Relaxed structures from a DFT study of a vacancy of In in InP (F-43m)

They can include metastable forms, forms that only their symmetry keeps from distorting, and reference structures, such as a clean host or a free molecule. Many lattices were held, and may come from another functional. Learned potentials proposed many of the starting structures, and made any amorphous part.

A supercell with the defect (107 In and 108 P atoms, charge -1, net moment 2 μB), relaxed in HSE06:
215
Lattice="0 0 17.7201 0 17.7203 0 -17.7203 0 0" pbc="T T T"
In -5.896 0.003 0.003
In -8.86 2.952 0
In -11.836 5.889 0.006
In 0.001 5.876 0
In -14.773 8.854 0.003
In -8.86 8.852 0
In -11.813 11.815 0.002
In 0 11.82 0
In -14.747 14.786 0.046
In -8.86 14.771 0
In -14.876 2.86 0.089
P -16.41 1.257 1.308
P -4.419 1.501 1.448
P -10.341 1.481 1.475
P -13.318 4.405 1.464
P -7.385 4.435 1.472
P -1.465 4.388 1.464
P -16.247 7.377 1.473
P -10.343 7.379 1.471
P -4.42 7.378 1.475
P -13.29 10.334 1.474
P -7.383 10.334 1.475
P -1.472 10.337 1.473
P -16.24 13.289 1.481
P -10.336 13.295 1.477
P -4.426 13.303 1.469
P -1.543 16.188 1.545
P -13.289 16.275 1.507
P -7.387 16.251 1.474
In -17.631 2.859 2.843
In -14.829 0.108 2.891
In -5.895 2.955 2.936
In -8.859 5.909 2.95
In -2.928 5.876 2.927
In -17.717 8.854 2.947
In -5.897 8.856 2.947
In -2.945 11.822 2.945
In -5.906 14.779 2.949
In -8.862 0.009 2.95
In -2.959 0.06 2.959
In -11.825 2.961 2.953
In -14.768 5.893 2.952
In -11.813 8.858 2.952
In -14.761 11.812 2.959
In -8.859 11.816 2.951
In -17.676 14.783 2.976
In -11.813 14.783 2.953
P -13.289 1.476 4.431
P -7.38 1.482 4.424
P -1.449 1.5 4.419
P -16.257 4.404 4.402
P -10.333 4.435 4.429
P -4.425 4.431 4.424
P -13.292 7.385 4.428
P -7.382 7.389 4.428
P -1.475 7.378 4.42
P -16.246 10.334 4.43
P -10.334 10.337 4.429
P -4.423 10.34 4.423
P -13.287 13.296 4.434
P -7.382 13.295 4.428
P -1.47 13.299 4.429
P -16.213 16.275 4.43
P -10.33 16.251 4.434
P -4.425 16.255 4.425
In -11.817 0.007 5.904
In -5.906 0.008 5.906
In -0.003 0.003 5.896
In -14.767 2.961 5.895
In -8.858 2.956 5.904
In -2.936 2.956 5.896
In -17.715 5.889 5.884
In -11.814 5.91 5.906
In -5.901 5.906 5.9
In -14.768 8.858 5.907
In -8.858 8.862 5.906
In -2.947 8.856 5.897
In -17.718 11.814 5.908
In -11.813 11.816 5.908
In -5.902 11.816 5.903
In -14.767 14.783 5.907
In -8.858 14.771 5.907
In -2.95 14.778 5.907
P -16.245 1.48 7.379
P -10.335 1.481 7.385
P -4.424 1.482 7.381
P -13.292 4.435 7.387
P -7.383 4.435 7.383
P -1.472 4.435 7.385
P -16.249 7.379 7.377
P -10.335 7.389 7.385
P -4.427 7.389 7.382
P -13.291 10.337 7.386
P -7.383 10.34 7.383
P -1.475 10.333 7.384
P -16.243 13.295 7.384
P -10.334 13.293 7.386
P -4.428 13.294 7.383
P -7.385 16.25 7.385
P -13.286 16.251 7.39
P -1.474 16.251 7.387
In -14.77 0.009 8.858
In -8.86 0.01 8.861
In -2.95 0.009 8.862
In -11.817 2.956 8.862
In -5.903 2.957 8.858
In 0 2.952 8.86
In -14.77 5.91 8.861
In -8.86 5.909 8.86
In -2.95 5.91 8.859
In -11.815 8.862 8.863
In -5.906 8.861 8.857
In 0 8.852 8.861
In -14.769 11.816 8.861
In -8.86 11.815 8.86
In -2.951 11.815 8.859
In -11.814 14.772 8.862
In -5.906 14.771 8.859
In 0 14.771 8.86
P -13.296 1.482 10.34
P -7.384 1.481 10.336
P -1.475 1.481 10.341
P -16.248 4.435 10.335
P -10.337 4.435 10.337
P -4.428 4.435 10.333
P -13.293 7.389 10.339
P -7.385 7.389 10.335
P -1.471 7.379 10.344
P -16.246 10.335 10.338
P -10.337 10.34 10.337
P -4.429 10.336 10.334
P -13.293 13.295 10.339
P -7.386 13.293 10.334
P -1.477 13.295 10.336
P -10.336 16.25 10.336
P -16.246 16.251 10.333
P -4.434 16.251 10.33
In -17.717 0.003 11.824
In -11.815 0.008 11.816
In -5.903 0.008 11.817
In -14.785 2.955 11.825
In -8.862 2.957 11.817
In -2.954 2.962 11.826
In -11.819 5.907 11.819
In -5.906 5.91 11.814
In -0.006 5.889 11.836
In -14.773 8.857 11.823
In -8.863 8.862 11.814
In -2.952 8.857 11.813
In -11.818 11.816 11.818
In -5.907 11.815 11.813
In -0.003 11.817 11.814
In -14.771 14.779 11.815
In -8.862 14.771 11.814
In -2.953 14.785 11.814
P -16.272 1.501 13.302
P -10.34 1.482 13.296
P -4.43 1.476 13.29
P -13.296 4.432 13.295
P -7.387 4.435 13.291
P -1.463 4.406 13.317
P -16.245 7.378 13.3
P -10.339 7.389 13.293
P -4.427 7.385 13.293
P -13.297 10.341 13.297
P -7.386 10.336 13.291
P -1.474 10.334 13.29
P -16.252 13.305 13.296
P -10.338 13.294 13.293
P -4.433 13.297 13.287
P -13.297 16.256 13.297
P -7.39 16.251 13.286
P -1.508 16.278 13.29
In -0.049 14.79 14.749
In -8.858 0.009 14.77
In -14.763 0.06 14.763
In -2.886 0.115 14.834
In -11.824 2.956 14.784
In -5.894 2.962 14.766
In -14.793 5.876 14.792
In -8.861 5.91 14.77
In -2.952 5.892 14.768
In -11.823 8.857 14.773
In -5.907 8.858 14.768
In -0.003 8.854 14.773
In -14.776 11.823 14.776
In -8.861 11.815 14.769
In -2.959 11.812 14.761
In -11.814 14.779 14.771
In -5.906 14.785 14.767
In -0.094 2.859 14.877
P -7.379 1.481 16.245
P -10.335 4.435 16.248
P -13.3 7.378 16.245
P -7.377 7.379 16.249
P -1.472 7.376 16.248
P -16.248 10.338 16.248
P -10.337 10.334 16.246
P -4.43 10.334 16.246
P -7.384 13.295 16.243
P -1.481 13.288 16.239
P -16.18 16.194 16.183
P -10.333 16.251 16.246
P -4.43 16.278 16.212
P -13.3 1.501 16.271
P -16.256 4.388 16.255
P -4.403 4.406 16.257
P -13.293 13.301 16.251
P -1.301 1.258 16.418
In -2.843 2.859 17.626
In -11.824 0.003 17.717
In -5.884 5.89 17.714
In -2.947 8.853 17.717
In -5.906 11.816 17.717
In -2.973 14.787 17.67

A supercell with the defect (107 In and 108 P atoms, charge -1), relaxed in HSE06:
215
Lattice="0 0 17.7201 0 17.7203 0 -17.7203 0 0" pbc="T T T"
In -5.897 0 0.003
In -8.86 2.949 0
In -11.836 5.887 0.006
In 0 5.872 0
In -8.86 8.848 0
In -14.772 8.851 0.003
In -11.81 11.811 0.003
In 0 11.818 0
In -14.742 14.777 0.046
In -8.86 14.768 0
In -14.877 2.859 0.092
P -16.415 1.256 1.305
P -4.419 1.499 1.447
P -10.341 1.478 1.475
P -13.317 4.403 1.464
P -7.385 4.432 1.472
P -1.465 4.386 1.465
P -16.247 7.374 1.473
P -10.344 7.376 1.471
P -4.42 7.375 1.475
P -13.29 10.331 1.474
P -7.383 10.33 1.475
P -1.473 10.335 1.472
P -16.239 13.285 1.481
P -10.336 13.292 1.478
P -4.429 13.297 1.469
P -7.388 16.248 1.473
P -13.291 16.273 1.507
P -1.553 16.172 1.553
In -17.628 2.858 2.843
In -8.863 0.006 2.95
In -14.834 0.108 2.887
In -5.895 2.951 2.935
In -8.859 5.906 2.95
In -2.928 5.873 2.928
In -17.717 8.851 2.948
In -5.896 8.853 2.948
In -2.945 11.818 2.945
In -5.907 14.777 2.948
In -2.96 0.06 2.96
In -11.826 2.958 2.954
In -14.768 5.891 2.953
In -11.813 8.856 2.953
In -14.761 11.807 2.959
In -8.858 11.813 2.951
In -17.674 14.777 2.978
In -11.815 14.78 2.953
P -13.291 1.473 4.43
P -7.381 1.479 4.424
P -1.448 1.499 4.418
P -16.256 4.403 4.403
P -10.333 4.432 4.428
P -4.425 4.428 4.425
P -13.292 7.383 4.429
P -7.382 7.386 4.428
P -1.475 7.375 4.42
P -16.246 10.331 4.43
P -10.333 10.334 4.429
P -4.424 10.337 4.424
P -13.287 13.292 4.433
P -7.381 13.292 4.428
P -1.47 13.294 4.43
P -10.331 16.248 4.433
P -16.214 16.273 4.429
P -4.425 16.252 4.424
In -11.818 0.005 5.902
In -5.906 0.005 5.905
In -0.003 0 5.896
In -14.767 2.958 5.895
In -8.859 2.954 5.903
In -2.936 2.952 5.895
In -17.714 5.887 5.884
In -11.814 5.905 5.906
In -5.901 5.903 5.901
In -14.767 8.856 5.907
In -8.858 8.858 5.906
In -2.947 8.853 5.897
In -17.717 11.811 5.91
In -11.813 11.812 5.908
In -5.904 11.812 5.903
In -14.767 14.78 5.905
In -8.859 14.769 5.906
In -2.949 14.776 5.907
P -16.245 1.478 7.379
P -10.336 1.477 7.384
P -4.424 1.479 7.38
P -13.292 4.432 7.387
P -7.383 4.431 7.383
P -1.472 4.432 7.385
P -16.249 7.376 7.377
P -10.335 7.385 7.385
P -4.427 7.386 7.382
P -13.291 10.334 7.387
P -7.383 10.336 7.383
P -1.475 10.329 7.384
P -16.242 13.292 7.385
P -10.334 13.29 7.386
P -4.428 13.291 7.382
P -13.287 16.248 7.39
P -7.384 16.247 7.384
P -1.474 16.248 7.387
In -14.77 0.006 8.858
In -8.86 0.006 8.86
In -2.95 0.007 8.862
In 0 2.949 8.86
In -11.817 2.954 8.862
In -5.904 2.954 8.859
In -14.77 5.907 8.861
In -8.86 5.906 8.86
In -2.95 5.907 8.86
In 0 8.848 8.86
In -11.815 8.858 8.862
In -5.906 8.857 8.858
In -14.77 11.813 8.862
In -8.86 11.812 8.86
In -2.951 11.812 8.859
In -11.815 14.769 8.861
In -5.906 14.769 8.858
In 0 14.768 8.86
P -13.296 1.479 10.34
P -7.384 1.477 10.336
P -1.475 1.478 10.341
P -16.248 4.432 10.335
P -10.337 4.431 10.337
P -4.428 4.431 10.333
P -13.293 7.386 10.338
P -7.385 7.385 10.335
P -1.471 7.376 10.343
P -16.245 10.331 10.337
P -10.337 10.336 10.337
P -4.429 10.333 10.334
P -13.293 13.292 10.339
P -7.386 13.29 10.334
P -1.478 13.292 10.336
P -16.247 16.249 10.333
P -10.336 16.247 10.336
P -4.434 16.248 10.33
In -17.718 0.001 11.824
In -11.815 0.005 11.815
In -5.902 0.005 11.818
In -14.785 2.952 11.825
In -8.862 2.954 11.817
In -2.953 2.958 11.826
In -11.819 5.903 11.819
In -5.906 5.904 11.814
In -0.006 5.887 11.835
In -14.773 8.853 11.824
In -8.862 8.857 11.814
In -2.953 8.854 11.813
In -11.817 11.812 11.817
In -5.908 11.811 11.812
In -0.003 11.812 11.811
In -14.772 14.777 11.814
In -8.862 14.769 11.814
In -2.954 14.78 11.815
P -16.274 1.499 13.302
P -10.34 1.479 13.296
P -4.429 1.472 13.291
P -13.296 4.428 13.295
P -7.387 4.431 13.292
P -1.463 4.403 13.316
P -16.245 7.375 13.3
P -10.338 7.386 13.293
P -4.428 7.382 13.292
P -13.296 10.337 13.296
P -7.387 10.333 13.291
P -1.474 10.331 13.29
P -16.251 13.297 13.292
P -10.338 13.291 13.293
P -4.434 13.292 13.286
P -7.39 16.248 13.286
P -13.296 16.253 13.296
P -1.509 16.275 13.29
In -0.051 14.78 14.743
In -8.858 0.007 14.77
In -14.76 0.06 14.76
In -2.885 0.112 14.835
In -11.825 2.952 14.784
In -5.894 2.958 14.767
In -14.792 5.873 14.792
In -8.861 5.906 14.77
In -2.952 5.888 14.768
In -11.823 8.853 14.772
In -5.907 8.854 14.767
In -0.004 8.851 14.773
In -14.775 11.819 14.775
In -8.862 11.812 14.769
In -2.96 11.807 14.76
In -11.814 14.776 14.771
In -5.906 14.78 14.766
In -0.095 2.858 14.877
P -7.379 1.478 16.245
P -10.335 4.432 16.248
P -13.3 7.375 16.245
P -7.377 7.376 16.249
P -1.473 7.373 16.247
P -16.248 10.335 16.247
P -10.336 10.329 16.245
P -4.431 10.331 16.246
P -7.385 13.292 16.242
P -1.482 13.284 16.238
P -16.168 16.174 16.169
P -10.333 16.248 16.246
P -4.43 16.274 16.211
P -13.302 1.499 16.273
P -16.255 4.386 16.254
P -4.404 4.403 16.257
P -13.29 13.294 16.25
P -1.301 1.256 16.419
In -2.843 2.858 17.625
In -11.824 0 17.717
In -5.885 5.887 17.714
In -2.948 8.85 17.716
In -5.909 11.812 17.717
In -2.978 14.779 17.669
